Relaxed surfaces of PdSi (Pnma)

Miller indices refer to the conventional cell with roughly a = 5.6 Å, b = 3.4 Å, c = 6.2 Å. A slab's termination, or an adsorbate's site, needn't be the most stable one. Unless it was free, the lattice is the bulk crystal's, which may come from another functional.

A (011) slab (16 Pd and 16 Si atoms), relaxed in r2SCAN:
32
Lattice="5.5829 0 0 0 7.0363 0 0 0 25.2381" pbc="T T F"
Si 3.738 0.587 7.315
Si 4.636 4.105 7.315
Pd 5.572 1.986 8.139
Pd 2.803 5.504 8.139
Pd 2.854 2.694 8.363
Pd 5.521 6.212 8.363
Si 1.802 0.59 8.987
Si 0.989 4.108 8.987
Si 4.572 2.667 10.197
Si 3.802 6.185 10.197
Pd 0.026 0.569 10.981
Pd 2.765 4.087 10.981
Pd 2.808 1.185 11.271
Pd 5.567 4.703 11.271
Si 0.998 2.615 12.076
Si 1.793 6.133 12.076
Si 4.585 1.039 13.162
Si 3.79 4.557 13.162
Pd 2.775 2.468 13.967
Pd 0.016 5.987 13.967
Pd 5.557 3.085 14.257
Pd 2.818 6.603 14.257
Si 1.011 0.987 15.041
Si 1.78 4.505 15.041
Si 3.781 3.064 16.251
Si 4.593 6.582 16.251
Pd 2.729 0.959 16.875
Pd 0.062 4.478 16.875
Pd 0.011 1.667 17.099
Pd 2.78 5.186 17.099
Si 1.844 3.067 17.923
Si 0.947 6.585 17.923

A (012) slab (20 Pd and 20 Si atoms), relaxed in r2SCAN:
40
Lattice="5.5829 0 0 0 9.231 0 0 0 25.256" pbc="T T F"
Si 3.754 1.235 7.364
Pd 2.655 8.277 7.542
Si 0.799 6.674 7.878
Pd 5.495 8.956 7.866
Si 4.731 4.943 8.287
Pd 5.561 2.58 8.393
Si 1.733 0.923 8.801
Pd 2.871 3.097 8.81
Pd 2.773 5.941 9.417
Si 3.906 8.102 9.489
Si 1.04 4.185 9.941
Pd 5.582 6.396 10.253
Si 4.561 2.331 10.558
Pd 0.024 0.086 10.72
Pd 2.801 0.567 11.103
Si 1.847 7.545 11.234
Pd 2.769 3.425 11.784
Si 3.752 5.703 11.752
Pd 5.578 3.956 12.18
Si 1.011 1.697 12.346
Si 4.572 9.03 12.91
Pd 0.005 6.771 13.076
Si 1.831 5.024 13.504
Pd 2.814 7.302 13.472
Si 3.735 3.182 14.022
Pd 2.782 0.929 14.153
Pd 5.559 1.41 14.536
Si 1.021 8.396 14.698
Pd 0.001 4.331 15.003
Si 4.543 6.542 15.315
Si 1.677 2.625 15.767
Pd 2.81 4.786 15.839
Pd 2.712 7.63 16.446
Si 3.85 0.572 16.455
Pd 0.022 8.147 16.863
Si 0.852 5.784 16.969
Pd 0.088 1.771 17.39
Si 4.784 4.053 17.378
Pd 2.928 2.45 17.714
Si 1.829 0.261 17.892

A (111) slab (16 Pd and 16 Si atoms), relaxed in r2SCAN:
32
Lattice="6.5627 0 0 1.8134 6.7986 0 0 0 24.5728" pbc="T T F"
Pd 1.954 5.696 7.57
Si 6.217 6.293 7.966
Si 2.061 3.444 8.181
Si 6.246 2.833 8.341
Pd 4.489 4.526 8.346
Si 1.924 0.108 8.629
Pd 3.717 1.768 8.552
Pd 6.112 0.694 9.561
Pd 6.923 4.771 9.891
Si 4.548 5.204 10.606
Pd 2.777 3.466 10.803
Si 6.945 2.566 10.924
Si 4.341 1.608 10.958
Pd 1.932 0.696 11.159
Si 1.977 5.797 11.364
Pd 6.112 6.277 12.196
Pd 5.2 3.52 12.377
Si 2.772 4 13.208
Pd 1.004 2.303 13.414
Si 2.554 0.432 13.649
Si 5.157 1.39 13.615
Pd 1.972 6.331 13.769
Si 6.764 4.593 13.967
Pd 4.389 5.026 14.682
Pd 3.387 2.305 15.012
Si 1.012 2.891 15.944
Pd 5.781 1.23 16.021
Si 3.253 0.166 16.232
Pd 6.823 5.271 16.227
Si 2.688 6.352 16.392
Si 5.096 3.504 16.606
Pd 2.795 4.101 17.003

A (013) slab (24 Pd and 24 Si atoms), relaxed in r2SCAN:
48
Lattice="5.5829 0 0 0 12.0298 0 0 0 23.6931" pbc="T T F"
Pd 0.199 5.603 7.396
Pd 2.592 11.618 7.396
Si 3.577 1.955 7.533
Si 2.079 3.94 7.481
Si 4.798 7.97 7.533
Si 0.713 9.955 7.481
Pd 5.37 0.211 7.77
Pd 3.004 6.226 7.77
Pd 0.012 2.904 8.785
Pd 2.779 8.919 8.785
Si 1.642 1.018 9.024
Si 1.149 7.033 9.024
Si 4.434 4.969 9.208
Si 3.94 10.984 9.208
Pd 2.796 3.078 9.728
Pd 5.578 9.092 9.728
Pd 2.761 5.826 10.722
Pd 0.031 11.841 10.722
Si 0.917 4.053 10.843
Si 1.874 10.068 10.843
Si 4.637 2.075 11.012
Si 3.737 8.09 11.012
Pd 2.796 0.295 11.099
Pd 5.578 6.31 11.099
Pd 2.787 2.831 12.594
Pd 0.005 8.846 12.594
Si 0.946 1.051 12.681
Si 1.846 7.066 12.681
Si 3.709 5.088 12.85
Si 4.666 11.103 12.85
Pd 5.552 3.315 12.971
Pd 2.822 9.33 12.971
Pd 2.786 0.049 13.965
Pd 0.005 6.064 13.965
Si 1.643 4.172 14.485
Si 1.149 10.187 14.485
Si 3.941 2.108 14.669
Si 4.434 8.123 14.669
Pd 5.571 0.222 14.909
Pd 2.804 6.237 14.909
Pd 0.213 2.915 15.923
Pd 2.578 8.93 15.923
Si 2.006 1.171 16.16
Si 4.87 5.202 16.212
Si 0.785 7.186 16.16
Si 3.504 11.217 16.212
Pd 2.991 3.539 16.297
Pd 5.384 9.553 16.297
